Relaxed structures: AgAl3As2Te2

In AgAl3As2Te2, one Te atom in 8 was replaced by S, Se or I. All runs used one cell of 32 atoms, in which the atoms and the lattice relaxed.

S substituting for Te in AgAl3As2Te2 (P-4m2), 1 in 8, relaxed in r2SCAN:
32
Lattice="0 8.2344 0 -8.1982 0 0 4.0991 4.1172 12.3097" pbc="T T T"
Ag 0 4.121 0.035
Ag 0 8.231 0.035
Te -6.088 4.14 1.793
Te -2.11 4.14 1.793
Te -6.088 8.212 1.793
Te -2.11 8.212 1.793
Al -6.122 2.059 3.381
Al -2.076 2.059 3.381
Al -6.139 6.176 3.426
Al -2.059 6.176 3.426
As 0 2.059 4.742
As -4.099 2.059 4.809
As -4.099 6.176 4.844
As 0 6.176 4.788
Al 0 4.109 6.149
Al 0 8.242 6.149
Al -4.099 4.102 6.214
Al -4.099 8.25 6.214
As -2.021 4.103 7.575
As 2.021 4.103 7.575
As -2.021 8.249 7.575
As 2.021 8.249 7.575
Al -2.019 6.176 8.932
Al 2.019 6.176 8.932
Al -1.932 10.293 8.973
Al 1.932 10.293 8.973
S 0 10.293 10.239
Te -4.099 6.176 10.505
Te -4.099 10.293 10.501
Te 0 6.176 10.598
Ag 0 8.538 12.117
Ag 0 12.048 12.117

S substituting for Te in AgAl3As2Te2 (P-4m2), 1 in 8, relaxed in PBEsol:
32
Lattice="0 8.2272 0 -8.1917 0 0 4.0958 4.1136 12.1458" pbc="T T T"
Ag 0 4.111 0.045
Ag 0 8.23 0.045
Te -6.071 4.14 1.717
Te -2.121 4.14 1.717
Te -6.071 8.2 1.717
Te -2.121 8.2 1.717
Al -6.112 2.057 3.302
Al -2.08 2.057 3.302
Al -6.131 6.17 3.357
Al -2.06 6.17 3.357
As -4.096 2.057 4.732
As 0 2.057 4.651
As 0 6.17 4.71
As -4.096 6.17 4.776
Al -4.096 4.094 6.138
Al 0 4.101 6.062
Al -4.096 8.247 6.138
Al 0 8.24 6.062
As -2.017 4.095 7.491
As 2.017 4.095 7.491
As -2.017 8.246 7.491
As 2.017 8.246 7.491
Al -2.016 6.17 8.835
Al 2.016 6.17 8.835
Al -1.932 10.284 8.892
Al 1.932 10.284 8.892
S 0 10.284 10.169
Te -4.096 6.17 10.41
Te -4.096 10.284 10.416
Te 0 6.17 10.501
Ag 0 8.516 11.937
Ag 0 12.052 11.937

Se substituting for Te in AgAl3As2Te2 (P-4m2), 1 in 8, relaxed in r2SCAN:
32
Lattice="0 8.2513 0 -8.2284 0 0 4.1142 4.1256 12.3623" pbc="T T T"
Ag 0 4.126 0.021
Ag 0 8.251 0.021
Te -6.137 4.14 1.819
Te -2.092 4.14 1.819
Te -6.137 8.237 1.819
Te -2.092 8.237 1.819
Al -6.156 2.063 3.412
Al -2.073 2.063 3.412
Al -6.166 6.188 3.441
Al -2.062 6.188 3.441
As -4.114 2.063 4.82
As 0 2.063 4.781
As -4.114 6.188 4.842
As 0 6.188 4.811
Al -4.114 4.116 6.216
Al 0 4.12 6.178
Al -4.114 8.261 6.216
Al 0 8.257 6.178
As -2.041 4.116 7.585
As 2.041 4.116 7.585
As -2.041 8.261 7.585
As 2.041 8.261 7.585
Al -2.041 6.188 8.949
Al 2.041 6.188 8.949
Al -1.988 10.314 8.977
Al 1.988 10.314 8.977
Se 0 10.314 10.371
Te -4.114 6.188 10.538
Te -4.114 10.314 10.539
Te 0 6.188 10.588
Ag 0 8.416 12.251
Ag 0 12.213 12.251

Se substituting for Te in AgAl3As2Te2 (P-4m2), 1 in 8, relaxed in PBEsol:
32
Lattice="0 8.2452 0 -8.2222 0 0 4.1111 4.1226 12.2003" pbc="T T T"
Ag 0 4.12 0.026
Ag 0 8.247 0.026
Te -6.125 4.14 1.744
Te -2.097 4.14 1.744
Te -6.125 8.228 1.744
Te -2.097 8.228 1.744
Al -6.148 2.061 3.335
Al -2.074 2.061 3.335
Al -6.16 6.184 3.371
Al -2.062 6.184 3.371
As -4.111 2.061 4.742
As 0 2.061 4.696
As 0 6.184 4.734
As -4.111 6.184 4.771
Al -4.111 4.11 6.137
Al 0 4.114 6.095
Al -4.111 8.258 6.137
Al 0 8.254 6.095
As -2.038 4.11 7.501
As 2.038 4.11 7.501
As -2.038 8.258 7.501
As 2.038 8.258 7.501
Al -2.04 6.184 8.854
Al 2.04 6.184 8.854
Al -1.987 10.307 8.894
Al 1.987 10.307 8.894
Se 0 10.307 10.3
Te -4.111 6.184 10.447
Te 0 6.184 10.491
Te -4.111 10.307 10.453
Ag 0 8.397 12.082
Ag 0 12.216 12.082

I substituting for Te in AgAl3As2Te2 (P-4m2), 1 in 8, relaxed in r2SCAN:
32
Lattice="0 8.2306 0 -8.4331 0 0 4.2165 4.1153 12.3874" pbc="T T T"
Ag 0 0.025 0.016
Ag 0 4.09 0.016
Ag -4.217 0.447 0.235
Ag -4.217 3.668 0.235
Te -6.366 4.121 1.856
Te -2.067 4.121 1.856
Te -6.366 8.225 1.856
Te -2.067 8.225 1.856
Al -6.343 2.058 3.479
Al -2.09 2.058 3.479
Al -6.317 6.173 3.495
Al -2.116 6.173 3.495
As -4.217 2.058 4.774
As 0 2.058 4.82
As -4.217 6.173 4.819
As 0 6.173 4.811
Al -4.217 4.096 6.182
Al 0 4.115 6.199
Al 0 8.231 6.199
Al -4.217 8.25 6.182
As -2.115 4.119 7.523
As 2.115 4.119 7.523
As -2.115 8.227 7.523
As 2.115 8.227 7.523
Al -2.154 6.173 8.903
Al 2.154 6.173 8.903
Al -2.238 10.288 8.858
Al 2.238 10.288 8.858
Te 0 6.173 10.434
I 0 10.288 10.443
Te -4.217 6.173 10.52
Te -4.217 10.288 10.553

I substituting for Te in AgAl3As2Te2 (P-4m2), 1 in 8, relaxed in PBEsol:
32
Lattice="0 8.2185 0 -8.4282 0 0 4.2141 4.1092 12.1862" pbc="T T T"
Ag 0 0.044 0.034
Ag 0 4.065 0.034
Ag -4.214 0.18 0.13
Ag -4.214 3.929 0.13
Te -6.345 4.121 1.769
Te -2.083 4.121 1.769
Te -6.345 8.207 1.769
Te -2.083 8.207 1.769
Al -6.322 2.055 3.384
Al -2.106 2.055 3.384
Al -6.317 6.164 3.414
Al -2.111 6.164 3.414
As -4.214 2.055 4.693
As 0 2.055 4.702
As -4.214 6.164 4.732
As 0 6.164 4.724
Al -4.214 4.092 6.097
Al 0 4.1 6.095
Al -4.214 8.236 6.097
Al 0 8.227 6.095
As -2.106 4.116 7.422
As 2.106 4.116 7.422
As -2.106 8.212 7.422
As 2.106 8.212 7.422
Al -2.264 10.273 8.748
Al 2.264 10.273 8.748
Al -2.126 6.164 8.81
Al 2.126 6.164 8.81
I 0 10.273 10.328
Te -4.214 6.164 10.393
Te 0 6.164 10.374
Te -4.214 10.273 10.467
